Relaxed structures from a DFT study of these cases:
- a 2-atom Sn cluster on Si(111), with one H on each top Si atom
- a single Sn adatom on Si(111), with one H on each top Si atom
- a 3-atom Sn cluster on Si(111), with one H on each top Si atom
- a 4-atom Sn cluster on Si(111), with one H on each top Si atom
- a 5-atom Sn cluster on Si(111), with one H on each top Si atom
- a 6-atom Sn cluster on Si(111), with one H on each top Si atom

They can include metastable forms and reference structures, such as a clean host or a free molecule. Learned potentials proposed many of the starting structures, and made any amorphous part.

A slab (H18Si54Sn6), relaxed in PBEsol with the first 27 atoms held:
78
Lattice="11.531 0 0 -5.7655 9.9861 0 0 0 28.5" pbc="T T F"
H 1.922 1.11 2
H 5.766 1.11 2
H 9.609 1.11 2
H 0 4.438 2
H 3.844 4.438 2
H 7.687 4.438 2
H -1.922 7.767 2
H 1.922 7.767 2
H 5.766 7.767 2
Si 1.922 1.11 3.496
Si 5.766 1.11 3.496
Si 9.609 1.11 3.496
Si 0 4.438 3.496
Si 3.844 4.438 3.496
Si 7.687 4.438 3.496
Si -1.922 7.767 3.496
Si 1.922 7.767 3.496
Si 5.766 7.767 3.496
Si 0 0 4.28
Si 3.844 0 4.28
Si 7.687 0 4.28
Si -1.922 3.329 4.28
Si 1.922 3.329 4.28
Si 5.766 3.329 4.28
Si -3.844 6.657 4.28
Si 0 6.657 4.28
Si 3.844 6.657 4.28
Si 0.004 0 6.624
Si -1.923 3.33 6.624
Si 1.925 3.324 6.619
Si 5.771 3.328 6.626
Si -3.842 6.656 6.627
Si -0.002 6.656 6.625
Si 3.847 6.656 6.626
Si -1.916 9.982 6.627
Si 1.922 9.985 6.628
Si 0.001 2.221 7.399
Si 3.848 2.217 7.4
Si 7.691 2.217 7.413
Si -1.921 5.547 7.413
Si 1.922 5.543 7.394
Si 5.768 5.546 7.413
Si -3.84 8.876 7.406
Si 0.005 8.87 7.419
Si 3.847 8.877 7.405
Si -0.002 2.227 9.744
Si 3.843 2.222 9.743
Si 1.919 5.535 9.738
Si 7.691 2.216 9.762
Si -1.925 5.548 9.763
Si 5.77 5.546 9.764
Si -3.839 8.874 9.753
Si 0 8.868 9.773
Si 3.859 8.88 9.753
Si 1.92 1.115 10.481
Si 5.762 1.109 10.498
Si 9.619 1.11 10.515
Si 0 4.441 10.516
Si 3.84 4.438 10.503
Si 7.689 4.432 10.525
Si -1.925 7.764 10.53
Si 1.938 7.754 10.484
Si 5.773 7.766 10.519
H 1.942 1.116 12.015
H 5.752 1.109 12.021
H 9.639 1.11 12.023
H 0.023 4.442 12.025
H 3.824 4.428 12.032
H 7.69 4.429 12.033
H 1.989 7.702 12.012
H -1.921 7.761 12.042
H 5.771 7.773 12.026
Sn 7.225 0.014 13.842
Sn 0.64 7.258 14.169
Sn 2.72 1.167 14.388
Sn 3.61 3.873 14.665
Sn 5.533 1.962 15.165
Sn -1.117 9.145 15.171

A slab (H18Si54Sn6), relaxed in rev-vdW-DF2 with the first 27 atoms held:
78
Lattice="11.531 0 0 -5.7655 9.9861 0 0 0 28.5" pbc="T T F"
H 1.922 1.11 2
H 5.766 1.11 2
H 9.609 1.11 2
H 0 4.438 2
H 3.844 4.438 2
H 7.687 4.438 2
H -1.922 7.767 2
H 1.922 7.767 2
H 5.766 7.767 2
Si 1.922 1.11 3.496
Si 5.766 1.11 3.496
Si 9.609 1.11 3.496
Si 0 4.438 3.496
Si 3.844 4.438 3.496
Si 7.687 4.438 3.496
Si -1.922 7.767 3.496
Si 1.922 7.767 3.496
Si 5.766 7.767 3.496
Si 0 0 4.28
Si 3.844 0 4.28
Si 7.687 0 4.28
Si -1.922 3.329 4.28
Si 1.922 3.329 4.28
Si 5.766 3.329 4.28
Si -3.844 6.657 4.28
Si 0 6.657 4.28
Si 3.844 6.657 4.28
Si 0 0.001 6.635
Si -1.924 3.33 6.635
Si 1.923 3.326 6.633
Si 5.768 3.33 6.637
Si -3.843 6.657 6.636
Si -0.003 6.657 6.637
Si 3.845 6.657 6.637
Si -1.918 9.984 6.639
Si 1.92 9.985 6.639
Si -0.002 2.221 7.423
Si 3.846 2.219 7.426
Si 7.689 2.219 7.433
Si -1.922 5.546 7.435
Si 1.92 5.545 7.419
Si 5.767 5.548 7.434
Si -3.844 8.877 7.425
Si 0.002 8.873 7.443
Si 3.845 8.878 7.429
Si -0.007 2.224 9.779
Si 3.842 2.225 9.781
Si 7.688 2.219 9.793
Si -1.926 5.547 9.796
Si 1.918 5.541 9.773
Si 5.768 5.55 9.794
Si -3.846 8.875 9.78
Si -0.003 8.872 9.807
Si 3.849 8.879 9.787
Si 1.917 1.113 10.525
Si 5.761 1.114 10.548
Si 3.84 4.444 10.548
Si 1.932 7.756 10.542
Si 9.612 1.11 10.561
Si 0 4.439 10.559
Si 7.685 4.436 10.569
Si -1.933 7.766 10.563
Si 5.767 7.769 10.563
H 1.915 1.113 12.045
H 5.759 1.125 12.059
H 9.626 1.112 12.068
H 0.016 4.434 12.067
H 3.825 4.448 12.06
H 7.685 4.434 12.076
H 1.963 7.718 12.053
H -1.952 7.762 12.07
H 5.769 7.775 12.07
Sn 1.347 9.802 14.24
Sn 2.354 1.286 14.647
Sn 0.318 7.108 14.618
Sn 3.432 3.966 14.987
Sn 5.294 1.934 15.219
Sn -1.47 9.13 15.235

A slab (H18Si54Sn6), relaxed in PBEsol with the first 27 atoms held:
78
Lattice="11.531 0 0 -5.7655 9.9861 0 0 0 28.5" pbc="T T F"
H 1.922 1.11 2
H 5.766 1.11 2
H 9.609 1.11 2
H 0 4.438 2
H 3.844 4.438 2
H 7.687 4.438 2
H -1.922 7.767 2
H 1.922 7.767 2
H 5.766 7.767 2
Si 1.922 1.11 3.496
Si 5.766 1.11 3.496
Si 9.609 1.11 3.496
Si 0 4.438 3.496
Si 3.844 4.438 3.496
Si 7.687 4.438 3.496
Si -1.922 7.767 3.496
Si 1.922 7.767 3.496
Si 5.766 7.767 3.496
Si 0 0 4.28
Si 3.844 0 4.28
Si 7.687 0 4.28
Si -1.922 3.329 4.28
Si 1.922 3.329 4.28
Si 5.766 3.329 4.28
Si -3.844 6.657 4.28
Si 0 6.657 4.28
Si 3.844 6.657 4.28
Si 0.001 -0.001 6.625
Si 3.844 -0.001 6.625
Si 7.688 0 6.626
Si -1.921 3.329 6.626
Si 1.924 3.331 6.623
Si 5.768 3.329 6.626
Si -3.843 6.657 6.625
Si 0 6.657 6.625
Si 3.845 6.656 6.625
Si 0.003 2.22 7.401
Si 3.845 2.219 7.405
Si 7.689 2.219 7.413
Si -1.921 5.547 7.411
Si 1.923 5.549 7.41
Si 5.767 5.548 7.409
Si -3.843 8.876 7.408
Si 0.001 8.876 7.407
Si 3.845 8.875 7.407
Si 0.009 2.223 9.746
Si 3.842 2.222 9.751
Si 7.691 2.219 9.764
Si -1.92 5.546 9.759
Si 1.922 5.548 9.758
Si 5.766 5.548 9.757
Si -3.843 8.875 9.756
Si 0 8.873 9.754
Si 3.847 8.872 9.755
Si 1.924 1.109 10.511
Si 5.762 1.108 10.504
Si 9.622 1.109 10.498
Si 0.002 4.437 10.518
Si 3.845 4.439 10.514
Si 7.688 4.439 10.518
Si -1.921 7.766 10.514
Si 1.923 7.768 10.516
Si 5.768 7.766 10.518
H 1.921 1.114 12.018
H 5.76 1.105 12.021
H 9.639 1.106 12.019
H -0.006 4.425 12.026
H 3.845 4.435 12.021
H 7.691 4.435 12.03
H -1.92 7.769 12.021
H 1.931 7.777 12.027
H 5.758 7.772 12.027
Sn 9.23 2.869 14.292
Sn 3.359 9.431 14.311
Sn 6.893 1.234 14.57
Sn 9.61 1.16 16.575
Sn 7.252 2.792 16.994
Sn 1.415 9.604 16.971

A slab (H18Si54Sn6), relaxed in rev-vdW-DF2 with the first 27 atoms held:
78
Lattice="11.531 0 0 -5.7655 9.9861 0 0 0 28.5" pbc="T T F"
H 1.922 1.11 2
H 5.766 1.11 2
H 9.609 1.11 2
H 0 4.438 2
H 3.844 4.438 2
H 7.687 4.438 2
H -1.922 7.767 2
H 1.922 7.767 2
H 5.766 7.767 2
Si 1.922 1.11 3.496
Si 5.766 1.11 3.496
Si 9.609 1.11 3.496
Si 0 4.438 3.496
Si 3.844 4.438 3.496
Si 7.687 4.438 3.496
Si -1.922 7.767 3.496
Si 1.922 7.767 3.496
Si 5.766 7.767 3.496
Si 0 0 4.28
Si 3.844 0 4.28
Si 7.687 0 4.28
Si -1.922 3.329 4.28
Si 1.922 3.329 4.28
Si 5.766 3.329 4.28
Si -3.844 6.657 4.28
Si 0 6.657 4.28
Si 3.844 6.657 4.28
Si 0 -0.001 6.637
Si 3.843 0 6.636
Si 7.688 0 6.638
Si -1.923 3.329 6.638
Si 1.923 3.331 6.632
Si 5.767 3.328 6.637
Si -3.843 6.657 6.638
Si -0.001 6.656 6.637
Si 3.844 6.657 6.634
Si 0.004 2.221 7.422
Si 3.842 2.22 7.425
Si 7.687 2.219 7.436
Si -1.922 5.548 7.435
Si 1.923 5.548 7.427
Si 5.765 5.548 7.428
Si -3.843 8.876 7.431
Si 0 8.875 7.427
Si 3.844 8.874 7.43
Si 0.007 2.224 9.776
Si 3.839 2.222 9.783
Si 7.687 2.219 9.797
Si -1.922 5.546 9.795
Si 1.923 5.548 9.785
Si 5.764 5.548 9.785
Si -3.843 8.876 9.79
Si -0.002 8.873 9.785
Si 3.845 8.871 9.789
Si 5.757 1.107 10.543
Si 9.621 1.109 10.532
Si 1.921 1.11 10.556
Si 0.005 4.439 10.556
Si 3.844 4.439 10.556
Si 7.683 4.441 10.56
Si -1.922 7.766 10.561
Si 1.919 7.766 10.555
Si 5.768 7.764 10.559
H 9.649 1.107 12.042
H 1.917 1.116 12.063
H 5.737 1.103 12.053
H 0.014 4.433 12.063
H 3.845 4.436 12.063
H 7.671 4.449 12.067
H -1.918 7.771 12.068
H 1.912 7.76 12.063
H 5.769 7.76 12.066
Sn 9.357 2.897 14.486
Sn 3.486 9.398 14.508
Sn 6.995 1.232 14.714
Sn 9.695 1.161 16.793
Sn 7.301 2.812 17.173
Sn 1.464 9.585 17.151
